Relaxed structures from a DFT study of Ta on Al's site in ScAl7N8 (Cm)

They can include metastable forms and reference structures, such as a clean host or a free molecule. Learned potentials proposed many of the starting structures, and made any amorphous part.

A periodic cell (Al27N32Sc4Ta, charge -2, atomic moments summing to 1.2 μB), relaxed in r2SCAN:
64
Lattice="-5.0116 6.3218 5.4805 5.0116 6.3218 -5.4805 -5.0257 6.3218 -5.484" pbc="T T T"
Al 0.032 10.979 -8.27
N -0.635 9.444 -7.43
Al -2.508 9.476 -7.324
Al -2.504 12.589 -7.277
Al -2.572 15.837 -7.329
N -0.641 12.335 -7.201
Al -4.982 9.543 -5.464
N -3.01 9.495 -5.452
N 2.007 9.529 -5.479
Sc -0.049 9.562 -5.484
N -2.987 12.654 -5.45
Al -4.999 15.806 -5.464
N -3.056 15.794 -5.456
N 1.966 6.326 -5.44
Sc -5.001 6.391 -5.288
Al -2.422 7.867 -4.555
N -5.711 8.146 -4.579
N -0.536 7.828 -4.53
Al 2.509 7.953 -4.544
N -5.582 11.033 -4.519
Al -2.453 11.107 -4.509
Al -2.47 14.214 -4.502
N -5.599 14.328 -4.48
N -5.63 17.25 -4.513
N -0.587 11.224 -4.448
Al 0.026 4.723 -2.79
Al 0.022 7.884 -2.753
Al -4.984 11.109 -2.758
N -3.056 4.706 -2.728
N 1.915 4.725 -2.723
N -2.863 7.883 -2.726
N 1.941 7.871 -2.704
N -3.068 11.052 -2.695
Al 0.009 11.131 -2.692
Al -4.981 14.232 -2.726
N -3.084 14.232 -2.684
Ta -4.937 7.769 -2.521
N -0.576 6.294 -1.973
N -5.787 9.671 -2.044
Al -2.434 3.157 -1.8
N -0.525 3.191 -1.807
Al -2.439 6.277 -1.811
Al -2.429 9.469 -1.778
N -0.502 9.487 -1.826
Al -7.461 12.641 -1.824
Al -2.479 12.647 -1.79
N -5.544 12.671 -1.834
N -0.611 12.654 -1.825
Sc -5.008 9.309 -0.147
N -2.955 6.304 0.045
Al -4.965 6.448 0.021
Sc -0.021 6.358 -0.02
N -2.908 9.488 0.032
N -7.917 12.638 -0.01
Al -4.989 12.619 0.016
Al -7.438 11.063 0.925
N -5.576 11.117 0.941
Al -2.447 4.727 0.972
Al -2.459 7.924 0.958
Al -2.476 11.045 0.951
N -5.642 7.816 1.134
N -3.117 4.79 2.754
Al -4.99 7.884 2.829
N -3.075 7.889 2.777

A periodic cell (Al27N32Sc4Ta, charge -4), relaxed in r2SCAN:
64
Lattice="-5.0116 6.3218 5.4805 5.0116 6.3218 -5.4805 -5.0257 6.3218 -5.484" pbc="T T T"
Al 0.062 11.086 -8.237
N -0.57 9.462 -7.538
Al -2.437 9.519 -7.417
Al -2.454 12.68 -7.309
Al -2.706 15.803 -7.315
N -0.57 12.535 -7.193
N -2.726 9.624 -5.586
Sc -0.21 9.534 -5.522
N 1.878 9.534 -5.511
Sc -4.995 12.619 -5.468
N -2.938 12.692 -5.461
N -3.13 15.796 -5.422
Al -5.049 15.851 -5.434
Sc -4.919 6.513 -5.31
Al -4.863 9.379 -5.152
N -0.571 7.787 -4.559
Al -2.528 7.9 -4.642
Al 2.277 7.928 -4.526
N -5.662 10.996 -4.542
Al -2.407 11.151 -4.525
Al -2.452 14.248 -4.527
N -5.593 14.311 -4.517
N -5.597 17.365 -4.502
N -0.553 11.222 -4.419
Ta -4.556 7.969 -2.866
N 1.967 4.78 -2.758
Al -4.907 10.78 -2.832
Al -4.942 14.201 -2.763
N -3.026 4.688 -2.729
Al 0.074 4.681 -2.744
N -2.598 7.807 -2.662
Al -0.174 7.861 -2.729
N 1.751 7.872 -2.681
Al -0.005 11.146 -2.666
N -2.985 11.165 -2.722
N -3.038 14.257 -2.714
N -0.554 6.208 -1.91
N -5.944 9.574 -1.893
Al -7.397 12.588 -1.892
N -5.5 12.6 -1.918
Al -2.406 3.145 -1.764
N -0.477 3.141 -1.762
Al -2.399 6.192 -1.787
Al -2.479 9.535 -1.816
N -0.535 9.533 -1.798
Al -2.469 12.699 -1.785
N -0.589 12.705 -1.84
Sc -4.962 9.412 -0.179
N -7.796 12.558 -0.094
N -3.022 6.328 0.024
Al -5.073 12.582 -0.039
N -3.148 12.625 -0.005
Al -4.978 6.336 0.058
N -2.854 9.518 0.053
N -0.971 1.704 0.946
Al -2.504 4.69 0.946
Al -2.436 7.925 0.938
Al -7.433 11.036 0.912
Al -2.448 11.115 0.927
N -5.581 7.842 1.008
N -5.558 11.063 0.973
N -3.15 4.774 2.724
N -3.042 7.889 2.742
Al -4.961 7.906 2.786

A periodic cell (Al27N32Sc4Ta, charge -4, atomic moments summing to 1.1 μB), relaxed in r2SCAN:
64
Lattice="-5.0116 6.3218 5.4805 5.0116 6.3218 -5.4805 -5.0257 6.3218 -5.484" pbc="T T T"
Al 0.078 11.114 -8.253
N -0.562 9.475 -7.542
Al -2.427 9.518 -7.411
Al -2.458 12.668 -7.295
Al -2.699 15.802 -7.308
N -0.579 12.522 -7.182
N -2.734 9.625 -5.573
Sc -0.219 9.54 -5.523
N 1.88 9.528 -5.504
Sc -5.003 12.622 -5.468
N -2.943 12.691 -5.451
Al -5.042 15.842 -5.436
N -3.116 15.798 -5.418
Sc -4.899 6.479 -5.342
Al -4.841 9.388 -5.22
N -0.566 7.792 -4.557
Al -2.564 7.889 -4.594
N -5.658 10.988 -4.552
Al 2.239 7.922 -4.526
Al -2.397 11.155 -4.52
Al -2.453 14.245 -4.52
N -5.592 14.312 -4.511
N -5.6 17.352 -4.515
N -0.543 11.235 -4.424
Ta -4.712 8.013 -2.961
N 1.966 4.774 -2.753
Al -4.897 10.8 -2.84
Al -4.938 14.209 -2.759
N -3.011 4.692 -2.718
Al 0.072 4.688 -2.734
N -2.621 7.83 -2.659
Al -0.163 7.863 -2.729
N 1.763 7.869 -2.672
N -2.973 11.146 -2.718
Al 0.003 11.14 -2.675
N -3.034 14.254 -2.708
N -0.555 6.219 -1.909
N -5.924 9.561 -1.9
Al -7.388 12.589 -1.888
N -5.491 12.595 -1.921
N -0.588 12.7 -1.851
Al -2.41 3.147 -1.758
Al -2.41 6.228 -1.798
Al -2.475 9.503 -1.822
N -0.516 9.531 -1.8
Al -2.468 12.689 -1.789
N -0.468 3.136 -1.741
Sc -4.966 9.407 -0.152
N -7.782 12.551 -0.088
N -3.012 6.324 0.028
Al -4.961 6.358 0.047
N -2.857 9.514 0.046
Al -5.08 12.586 -0.031
N -3.146 12.62 -0.007
Al -2.502 4.69 0.942
Al -2.435 7.923 0.933
Al -7.429 11.038 0.93
Al -2.448 11.11 0.926
N -0.994 1.692 0.951
N -5.586 7.841 1.027
N -5.556 11.069 0.988
N -3.134 4.771 2.729
N -3.036 7.889 2.746
Al -4.954 7.901 2.79

A periodic cell (Al27N32Sc4Ta, charge -3, atomic moments summing to 0.5 μB), relaxed in r2SCAN:
64
Lattice="-5.0116 6.3218 5.4805 5.0116 6.3218 -5.4805 -5.0257 6.3218 -5.484" pbc="T T T"
Al 0.068 11.118 -8.254
N -0.58 9.491 -7.516
Al -2.449 9.519 -7.401
Al -2.448 12.672 -7.3
Al -2.65 15.81 -7.329
N -0.55 12.565 -7.184
N -2.822 9.595 -5.562
Sc -0.181 9.528 -5.514
N 1.89 9.529 -5.511
Sc -4.994 12.633 -5.476
N -2.941 12.676 -5.457
Al -5.012 15.844 -5.437
N -3.086 15.786 -5.437
Sc -4.913 6.489 -5.295
Al -4.892 9.398 -5.308
Al -2.539 7.869 -4.612
N -0.582 7.792 -4.542
Al 2.306 7.928 -4.537
N -5.615 10.982 -4.535
Al -2.432 11.126 -4.522
Al -2.448 14.231 -4.524
N -5.592 14.318 -4.514
N -5.607 17.335 -4.513
N -0.577 11.204 -4.417
Ta -4.625 7.921 -2.891
N 1.967 4.78 -2.751
Al -4.986 10.97 -2.78
Al -4.95 14.238 -2.761
N -3.018 4.682 -2.728
Al 0.073 4.694 -2.748
Al -0.119 7.863 -2.73
N 1.796 7.876 -2.686
N -3.051 11.081 -2.71
Al 0.014 11.137 -2.671
N -3.046 14.235 -2.714
N -2.659 7.832 -2.632
N -0.556 6.226 -1.917
N -5.868 9.601 -1.939
Al -7.423 12.608 -1.888
N -5.516 12.639 -1.907
N -0.604 12.683 -1.852
Al -2.418 3.136 -1.775
N -0.482 3.146 -1.77
Al -2.404 6.202 -1.79
Al -2.418 9.509 -1.784
N -0.505 9.521 -1.798
Al -2.48 12.663 -1.792
Sc -4.989 9.413 -0.152
N -7.8 12.55 -0.094
N -3.008 6.312 0.034
N -2.891 9.503 0.039
Al -5.069 12.595 -0.019
N -3.14 12.623 -0.002
Al -4.968 6.325 0.075
N -0.942 1.764 0.919
Al -2.48 4.684 0.941
Al -2.439 7.922 0.941
Al -7.431 11.036 0.918
Al -2.454 11.096 0.927
N -5.58 7.832 1.015
N -5.554 11.069 0.972
N -3.127 4.772 2.718
N -3.051 7.896 2.746
Al -4.97 7.891 2.788

A periodic cell (Al27N32Sc4Ta, charge -3, atomic moments summing to 1.8 μB), relaxed in r2SCAN:
64
Lattice="-5.0116 6.3218 5.4805 5.0116 6.3218 -5.4805 -5.0257 6.3218 -5.484" pbc="T T T"
Sc -0.091 12.674 -10.733
Al 0.037 11.005 -8.278
N -0.629 9.404 -7.485
Al -2.488 9.494 -7.364
Al -2.337 12.618 -7.389
Al -2.56 15.844 -7.334
N -0.513 12.166 -6.993
N -2.967 6.329 -5.49
N -2.989 9.531 -5.498
N 2.024 9.511 -5.498
Al -4.935 9.606 -5.535
Sc -0.05 9.591 -5.54
N -2.958 12.656 -5.509
Al -4.982 15.756 -5.491
N -3.038 15.793 -5.474
N -5.633 8.232 -4.66
N -0.585 7.85 -4.574
Al -2.479 7.892 -4.559
N -5.586 11.065 -4.551
Al -2.449 14.193 -4.558
Al 2.565 7.897 -4.531
Al -2.443 11.121 -4.542
N -5.598 14.28 -4.525
N -5.619 17.147 -4.538
N -0.591 11.165 -4.364
N -3.044 4.688 -2.762
Al 0.018 4.761 -2.819
Al -0.013 7.907 -2.799
Al -4.986 11.12 -2.788
Al -4.978 14.215 -2.771
N 1.905 4.732 -2.745
Ta -5.254 7.728 -2.657
N -2.999 7.903 -2.744
N 1.872 7.968 -2.745
N -3.083 11.067 -2.734
N -3.073 14.227 -2.736
Al 0.012 11.107 -2.646
N -0.644 6.319 -2.024
N -5.751 9.695 -2.004
N -0.521 3.21 -1.859
Al -2.538 6.306 -1.868
N -5.56 12.673 -1.857
Al -2.435 3.157 -1.827
Al -2.467 9.471 -1.825
N -0.544 9.472 -1.822
Al -2.484 12.65 -1.833
Al -7.479 12.658 -1.822
N -0.618 12.66 -1.833
Sc 0.017 6.355 -0.104
Sc -5.053 9.364 -0.115
N -2.985 6.324 0.033
N -2.962 9.488 -0.005
Al -4.996 12.649 -0.018
N -3.057 12.646 -0.015
Al -4.943 6.329 0.125
Al -2.45 4.73 0.943
Al -2.457 7.928 0.932
Al -7.465 11.081 0.91
N -5.591 11.14 0.907
Al -2.447 11.074 0.952
N -5.609 7.79 1.098
N -3.106 4.799 2.751
Al -4.986 7.885 2.82
N -3.079 7.897 2.754

A periodic cell (Al27N32Sc4Ta, charge -1, atomic moments summing to 0.6 μB), relaxed in r2SCAN:
64
Lattice="-5.0116 6.3218 5.4805 5.0116 6.3218 -5.4805 -5.0257 6.3218 -5.484" pbc="T T T"
Al 0.051 10.984 -8.257
N -0.634 9.463 -7.424
Al -2.51 9.473 -7.321
Al -2.508 12.595 -7.272
Al -2.574 15.844 -7.34
N -0.587 12.428 -7.169
Sc -0.058 9.524 -5.476
N 1.996 9.536 -5.49
Al -4.99 9.558 -5.478
Al -4.986 15.815 -5.453
N -3.038 15.792 -5.462
N 1.977 6.332 -5.44
N -3.021 9.484 -5.447
N -2.959 12.644 -5.447
Sc -5.009 6.418 -5.302
N -5.733 8.184 -4.566
N -0.551 7.808 -4.51
Al -2.439 7.851 -4.542
Al 2.487 7.966 -4.547
N -5.595 11.05 -4.528
Al -2.471 11.082 -4.498
Al -2.462 14.213 -4.507
N -5.6 14.334 -4.481
N -5.617 17.267 -4.505
N -0.604 11.174 -4.425
Al 0.038 4.725 -2.785
Al -4.998 11.108 -2.761
N -3.047 4.705 -2.734
N 1.937 4.733 -2.719
N -2.89 7.868 -2.694
Al 0.024 7.878 -2.741
N 1.946 7.87 -2.701
N -3.08 11.045 -2.689
Al 0.011 11.118 -2.673
Al -4.982 14.24 -2.726
N -3.077 14.232 -2.698
Ta -4.964 7.717 -2.598
N -0.573 6.288 -1.959
N -5.777 9.643 -2.047
Al -2.436 3.155 -1.808
N -0.523 3.184 -1.824
Al -2.428 6.257 -1.815
Al -2.419 9.473 -1.777
N -0.497 9.479 -1.812
Al -7.462 12.646 -1.825
Al -2.483 12.647 -1.798
N -5.543 12.675 -1.831
N -0.61 12.662 -1.844
Sc -5.018 9.373 -0.15
N -3.007 6.324 0.028
Sc 0.008 6.37 -0.013
N -2.925 9.491 0.025
N -7.925 12.63 -0.012
Al -4.981 12.623 0.013
Al -4.965 6.341 0.125
Al -2.466 11.047 0.949
Al -7.438 11.065 0.922
N -5.563 11.114 0.939
Al -2.459 4.738 0.96
Al -2.457 7.931 0.958
N -5.613 7.817 1.067
N -3.115 4.792 2.747
Al -4.986 7.888 2.801
N -3.075 7.892 2.769

A periodic cell (Al27N32Sc4Ta, charge -1, atomic moments summing to 1.9 μB), relaxed in r2SCAN:
64
Lattice="-5.0116 6.3218 5.4805 5.0116 6.3218 -5.4805 -5.0257 6.3218 -5.484" pbc="T T T"
Al 0.037 11.012 -8.252
N -0.63 9.458 -7.43
Al -2.504 9.475 -7.328
Al -2.488 12.583 -7.265
Al -2.564 15.845 -7.317
N -0.609 12.38 -7.151
Al 0.027 6.305 -5.463
N -3.014 9.492 -5.456
Sc -0.046 9.532 -5.485
N 2.016 9.523 -5.482
Al -4.975 9.554 -5.489
N -3.044 15.793 -5.453
N 1.973 6.324 -5.443
N -2.98 12.643 -5.445
Al -4.99 15.799 -5.449
Sc -5.004 6.365 -5.325
Al -2.429 7.87 -4.551
Al 2.506 7.948 -4.558
N -5.694 8.145 -4.592
N -0.542 7.818 -4.509
N -5.597 11.026 -4.513
Al -2.461 11.09 -4.503
Al -2.472 14.206 -4.507
N -5.605 14.32 -4.482
N -5.629 17.248 -4.501
N -0.594 11.175 -4.427
Al 0.028 4.736 -2.777
Al -4.982 11.121 -2.755
N -3.053 4.709 -2.729
N 1.923 4.732 -2.722
N -2.922 7.901 -2.716
Al 0.046 7.882 -2.743
N 1.979 7.873 -2.703
N -3.072 11.053 -2.693
Al 0.019 11.115 -2.682
Al -4.981 14.242 -2.728
N -3.078 14.234 -2.695
Ta -5.006 7.79 -2.623
N -0.588 6.305 -1.964
N -5.749 9.658 -2
Al -2.437 3.159 -1.809
N -0.525 3.185 -1.826
Al -2.455 6.28 -1.827
Al -2.411 9.485 -1.786
N -0.489 9.477 -1.814
Al -7.457 12.648 -1.824
Al -2.484 12.65 -1.802
N -5.54 12.677 -1.829
N -0.613 12.655 -1.848
Sc -5.019 9.379 -0.088
N -3.003 6.321 0.026
Sc -0.012 6.353 -0.014
N -2.93 9.483 0.015
N -7.923 12.639 -0.006
Al -4.977 6.358 0.083
Al -7.45 11.068 0.933
Al -2.462 4.736 0.958
Al -2.462 7.923 0.956
Al -2.471 11.043 0.95
N -5.579 11.125 0.951
N -5.625 7.801 1.078
N -3.102 4.785 2.754
Al -4.988 7.881 2.805
N -3.077 7.889 2.768

A periodic cell (Al27N32Sc4Ta, charge +1, atomic moments summing to 0.6 μB), relaxed in r2SCAN:
64
Lattice="-5.0116 6.3218 5.4805 5.0116 6.3218 -5.4805 -5.0257 6.3218 -5.484" pbc="T T T"
Al 0.043 10.977 -8.219
N -0.634 9.464 -7.407
Al -2.512 9.474 -7.324
Al -2.527 12.594 -7.265
Al -2.638 15.852 -7.291
N -0.586 12.529 -7.223
Al 0.037 6.313 -5.45
N 1.994 6.325 -5.454
Al -4.958 9.531 -5.492
N -3.02 9.482 -5.462
Sc -0.006 9.496 -5.475
N 2.07 9.486 -5.469
N -2.981 12.641 -5.452
Al -5.007 15.81 -5.432
N -3.067 15.809 -5.441
Al -2.425 7.878 -4.579
Al 2.525 7.918 -4.552
N -0.552 7.81 -4.491
N -5.583 8.04 -4.525
N -5.598 10.97 -4.483
Al -2.474 11.077 -4.519
N -0.596 11.158 -4.473
Al -2.481 14.216 -4.524
N -5.603 14.326 -4.473
N -5.593 17.321 -4.48
N -3.009 7.888 -2.75
N -3.072 4.724 -2.714
Al 0.033 4.75 -2.748
N 1.936 4.741 -2.719
Al 0.05 7.878 -2.73
N 1.994 7.879 -2.707
N -3.086 11.032 -2.7
Al -4.988 11.108 -2.734
Al 0.014 11.093 -2.726
Al -4.978 14.241 -2.723
N -3.076 14.238 -2.711
Ta -5.05 7.9 -2.586
N -0.593 6.316 -1.935
N -5.78 9.603 -1.921
N -0.636 12.651 -1.933
Al -2.43 3.154 -1.814
N -0.519 3.173 -1.825
Al -2.46 6.282 -1.819
Al -2.412 9.484 -1.795
N -0.493 9.479 -1.816
Al -2.512 12.646 -1.832
Al -7.456 12.653 -1.831
N -5.54 12.663 -1.814
N -3.005 6.318 0.027
Sc -0.022 6.335 0.021
Sc -4.973 9.462 -0.012
N -2.897 9.493 0.02
N -7.955 12.64 -0.006
Al -4.951 6.328 0.106
Al -7.469 11.073 0.945
Al -2.456 4.722 0.962
N -5.61 7.82 1.005
Al -2.452 7.922 0.963
N -5.589 11.148 0.98
Al -2.45 11.061 0.958
N -3.103 4.782 2.755
Al -4.986 7.895 2.758
N -3.08 7.89 2.764
Sc -4.995 6.324 5.459

A periodic cell (Al27N32Sc4Ta, charge +1, atomic moments summing to 0.6 μB), relaxed in r2SCAN:
64
Lattice="-5.0116 6.3218 5.4805 5.0116 6.3218 -5.4805 -5.0257 6.3218 -5.484" pbc="T T T"
Al -0.001 11.049 -8.206
N -0.647 9.472 -7.422
Al -2.529 9.474 -7.339
Al -2.451 12.64 -7.315
N -0.54 12.637 -7.305
Al -2.525 15.803 -7.322
N 1.999 6.358 -5.487
Al -4.989 9.467 -5.463
N -3.032 9.475 -5.477
Sc -0.009 9.51 -5.484
N 2.055 9.476 -5.483
N -2.965 12.639 -5.497
Al -5.016 15.809 -5.473
N -3.073 15.793 -5.477
Al -2.47 11.081 -4.559
Al -2.47 14.206 -4.562
Al -2.489 7.91 -4.524
Al 2.568 7.938 -4.529
N -5.59 7.976 -4.499
N -5.611 10.945 -4.515
N -0.592 11.168 -4.504
N -5.618 14.324 -4.524
N -5.59 17.316 -4.504
N -0.575 7.835 -4.431
Al -4.966 10.979 -2.781
Al -4.981 14.288 -2.801
N -3.116 4.72 -2.699
Al 0.025 4.73 -2.668
N 1.928 4.75 -2.749
Al -4.998 7.902 -2.729
N -3.085 7.909 -2.728
Al 0.052 7.895 -2.673
N 1.946 7.887 -2.727
N -3.069 11.045 -2.746
Al 0.017 11.074 -2.747
N -3.085 14.233 -2.741
N -5.605 12.634 -1.987
N -0.627 6.316 -1.935
N -5.656 9.469 -1.942
Al -7.532 12.639 -1.905
Al -2.484 12.641 -1.884
N -0.612 12.641 -1.935
N -0.535 3.137 -1.809
Al -2.451 3.151 -1.823
Al -2.517 6.316 -1.838
Al -2.434 9.48 -1.837
N -0.526 9.493 -1.826
Ta -5.107 12.547 -0.073
Al -4.986 6.333 0.019
N -3.032 6.318 0.013
Sc -0.009 6.312 0.005
Sc -4.984 9.497 -0.017
N -2.914 9.482 -0.014
N -7.862 12.636 -0.024
Sc -9.983 12.65 -0.018
Al -2.467 4.721 0.929
Al -2.468 7.914 0.924
Al -2.452 11.05 0.92
N -5.603 7.819 0.972
Al -7.588 11.023 0.975
N -5.731 11.072 1.091
N -3.091 4.738 2.736
Al -4.999 7.888 2.727
N -3.093 7.895 2.731

A periodic cell (Al27N32Sc4Ta, charge +1, atomic moments summing to 0.7 μB), relaxed in r2SCAN:
64
Lattice="-5.0116 6.3218 5.4805 5.0116 6.3218 -5.4805 -5.0257 6.3218 -5.484" pbc="T T T"
Al 0.018 11.05 -8.196
N -0.644 9.484 -7.424
Al -2.522 9.468 -7.323
Al -2.446 12.633 -7.306
N -0.54 12.633 -7.303
Al -2.522 15.798 -7.323
Sc -0.023 9.434 -5.479
Al -4.984 9.459 -5.467
N -3.034 9.463 -5.467
N 2.059 9.462 -5.482
Sc -5.023 12.633 -5.454
N -2.952 12.634 -5.485
Al -4.985 15.807 -5.468
N -3.035 15.804 -5.467
Al -2.46 11.061 -4.561
Al -2.459 14.206 -4.561
Al -2.52 7.878 -4.512
N -5.581 7.973 -4.492
Al 2.593 7.954 -4.509
N -5.615 10.935 -4.521
N -0.582 11.134 -4.512
N -5.616 14.331 -4.521
N -5.581 17.293 -4.491
N -0.643 7.778 -4.401
Al -4.978 10.966 -2.792
Al 0.037 11.056 -2.759
Al -4.978 14.301 -2.794
N -3.095 4.719 -2.704
Al 0.027 4.749 -2.667
N 1.935 4.744 -2.727
Al -4.992 7.894 -2.717
N -3.093 7.904 -2.706
Al 0.027 7.873 -2.67
N 1.935 7.878 -2.726
N -3.073 11.038 -2.74
N -3.074 14.229 -2.739
N -5.583 12.634 -1.979
N -0.587 12.633 -1.964
N -0.625 6.312 -1.894
N -5.656 9.459 -1.945
Al -7.525 12.633 -1.879
Al -2.439 12.633 -1.937
N -0.523 3.136 -1.819
Al -2.438 3.152 -1.822
Al -2.512 6.312 -1.826
Al -2.438 9.47 -1.823
N -0.523 9.486 -1.82
Ta -4.917 12.627 -0.127
Al -4.984 6.312 0.022
N -3.034 6.311 0.02
Sc -5.033 9.516 -0.001
N -2.95 9.482 -0.002
N -7.934 12.633 -0.027
N -2.945 12.634 -0.015
Al -2.472 4.715 0.926
Al -2.472 7.907 0.926
N -5.593 7.813 0.968
Al -2.419 10.991 0.97
Al -7.534 11.066 0.97
N -5.659 11.164 1.084
N -3.074 4.734 2.739
Al -4.975 7.889 2.722
N -3.075 7.889 2.739
Sc -4.998 6.311 5.463

A periodic cell (Al27N32Sc4Ta, atomic moments summing to 1.3 μB), relaxed in r2SCAN:
64
Lattice="-5.0116 6.3218 5.4805 5.0116 6.3218 -5.4805 -5.0257 6.3218 -5.484" pbc="T T T"
Al 0.02 11.046 -8.209
N -0.644 9.486 -7.443
Al -2.515 9.47 -7.347
Al -2.438 12.63 -7.326
N -0.532 12.627 -7.314
Al -2.515 15.785 -7.346
Sc 0.021 9.377 -5.505
Al -4.98 9.451 -5.475
N -3.033 9.458 -5.489
N 2.1 9.466 -5.498
N -2.935 12.627 -5.502
Al -4.983 15.802 -5.473
N -3.036 15.798 -5.489
Sc -5.008 12.628 -5.448
Al 2.584 7.914 -4.56
Al -2.435 11.051 -4.581
Al -2.435 14.205 -4.583
Al -2.513 7.885 -4.514
N -5.567 7.96 -4.505
N -5.595 10.925 -4.524
N -0.56 11.114 -4.54
N -5.595 14.329 -4.519
N -5.566 17.295 -4.504
N -0.667 7.81 -4.369
Al -4.957 10.959 -2.787
N -3.05 11.029 -2.768
Al 0.033 11.047 -2.781
N -3.049 14.225 -2.769
Al -4.956 14.292 -2.781
N -3.094 4.715 -2.707
Al 0.038 4.74 -2.685
N 1.945 4.746 -2.748
Al -4.995 7.887 -2.729
N -3.097 7.897 -2.708
Al 0.035 7.872 -2.678
N 1.942 7.868 -2.748
N -5.619 12.623 -2.055
N -5.654 9.448 -1.961
N -0.58 12.629 -1.985
N -0.609 6.304 -1.889
Al -7.537 12.625 -1.922
Al -2.447 12.628 -1.911
Al -2.423 3.142 -1.837
N -0.51 3.127 -1.822
Al -2.496 6.307 -1.835
Al -2.425 9.469 -1.835
N -0.513 9.487 -1.82
Ta -5.029 12.634 -0.19
N -7.892 12.627 -0.052
Al -4.972 6.304 0.01
N -3.019 6.306 0.01
N -2.913 9.466 -0.014
Sc -4.993 9.553 -0.024
N -2.902 12.629 -0.032
Al -2.453 4.706 0.915
N -5.572 7.817 0.94
Al -2.452 7.903 0.919
Al -2.428 11.021 0.921
Al -7.523 11.046 0.965
N -5.678 11.126 1.105
N -3.081 4.716 2.718
Al -4.977 7.888 2.698
N -3.079 7.892 2.721
Sc -4.98 6.305 5.442

A periodic cell (Al27N32Sc4Ta, charge -1, atomic moments summing to 0.6 μB), relaxed in r2SCAN:
64
Lattice="-5.0116 6.3218 5.4805 5.0116 6.3218 -5.4805 -5.0257 6.3218 -5.484" pbc="T T T"
Al -0.006 11.088 -8.178
N -0.676 9.545 -7.43
Al -2.535 9.504 -7.325
Al -2.461 12.655 -7.296
N -0.561 12.656 -7.283
Al -2.536 15.808 -7.324
Sc -0.016 9.307 -5.489
N -3.051 9.475 -5.464
N 2.077 9.487 -5.469
N -2.945 12.658 -5.468
N -3.051 15.837 -5.463
Al -4.999 9.468 -5.44
Sc -5.019 12.658 -5.369
Al -5 15.848 -5.441
Al -2.436 11.067 -4.565
Al -2.434 14.247 -4.562
Al -2.519 7.896 -4.476
Al 2.555 7.93 -4.54
N -5.59 7.975 -4.476
N -5.617 10.934 -4.488
N -0.566 11.121 -4.532
N -5.616 14.381 -4.489
N -5.589 17.34 -4.475
N -0.708 7.811 -4.279
N -3.057 11.051 -2.758
Al 0.015 11.064 -2.773
N -3.056 14.264 -2.755
N -3.124 4.751 -2.668
N 1.918 4.78 -2.72
Al -5.018 7.903 -2.698
N -3.124 7.918 -2.669
N 1.918 7.888 -2.718
Al -4.976 10.965 -2.739
Al -4.976 14.347 -2.741
Al 0.009 4.782 -2.632
Al 0.009 7.886 -2.632
N -5.637 12.656 -2.101
N -0.588 12.656 -1.985
N -5.69 9.444 -1.95
Al -7.546 12.656 -1.905
Al -2.451 12.656 -1.908
N -0.527 3.15 -1.783
Al -2.442 3.175 -1.804
Al -2.512 6.335 -1.79
N -0.624 6.335 -1.796
Al -2.445 9.496 -1.805
N -0.53 9.519 -1.783
Ta -5.028 12.654 -0.252
Al -4.991 6.332 0.038
N -2.936 9.504 0.011
Sc -5.028 9.679 -0.008
N -7.924 12.656 -0.038
N -2.896 12.657 -0.038
N -3.036 6.335 0.054
Al -2.477 4.722 0.94
N -5.577 7.864 0.949
Al -2.477 7.949 0.941
Al -2.456 11.06 0.938
Al -7.532 11.095 1.005
N -5.72 11.178 1.201
N -3.101 4.743 2.743
Al -4.996 7.926 2.708
N -3.1 7.926 2.744
Sc -5.009 6.335 5.45

A periodic cell (Al27N32Sc4Ta, charge -2, atomic moments summing to 1.2 μB), relaxed in r2SCAN:
64
Lattice="-5.0116 6.3218 5.4805 5.0116 6.3218 -5.4805 -5.0257 6.3218 -5.484" pbc="T T T"
Al 0.03 11.046 -8.192
N -0.669 9.506 -7.444
Al -2.53 9.473 -7.339
Al -2.446 12.647 -7.336
N -0.54 12.647 -7.329
Sc 0.031 9.301 -5.525
Al -4.973 9.499 -5.461
N -3.045 9.473 -5.5
N 2.132 9.51 -5.485
N -2.91 12.647 -5.509
Al -4.973 15.795 -5.461
N -3.045 15.821 -5.499
N 2.384 6.327 -5.414
Sc -4.983 12.647 -5.417
Al -2.409 11.045 -4.605
N -0.542 11.111 -4.576
Al -2.409 14.249 -4.605
Al -2.535 7.86 -4.533
N -5.537 8.035 -4.474
Al 2.639 7.996 -4.508
N -5.583 10.961 -4.487
N -5.583 14.333 -4.487
N -5.538 17.26 -4.475
N -0.709 7.799 -4.387
N -3.022 11.01 -2.813
Al 0.015 11.061 -2.803
N -3.023 14.285 -2.813
N -3.097 4.743 -2.689
Al -0.004 4.773 -2.713
N 1.922 4.756 -2.74
Al -4.981 7.926 -2.711
N -3.096 7.908 -2.689
Al -0.002 7.877 -2.712
N 1.924 7.895 -2.74
Al -4.967 11.05 -2.686
Al -4.967 14.243 -2.687
N -5.724 12.647 -2.053
N -5.68 9.465 -1.962
N -0.609 12.647 -2.043
N -0.609 6.325 -1.857
Al -7.541 9.5 -1.857
Al -7.562 12.648 -1.852
Al -2.499 12.647 -1.941
Al -2.422 3.17 -1.838
N -0.514 3.156 -1.82
Al -2.495 6.325 -1.819
Al -2.421 9.481 -1.838
N -0.513 9.494 -1.82
Ta -4.634 12.645 -0.197
Al -4.975 6.325 0.004
N -3.02 6.325 0.023
N -2.878 9.46 -0.006
Sc -4.979 9.672 -0.046
N -8.09 12.648 -0.028
Sc -0.162 12.647 -0.038
Al -2.441 4.742 0.942
N -5.553 7.861 0.904
Al -2.441 7.908 0.942
Al -7.548 11.113 0.947
Al -2.374 10.976 0.97
N -5.723 11.173 1.092
N -3.111 4.739 2.725
Al -4.997 7.911 2.677
N -3.112 7.912 2.725
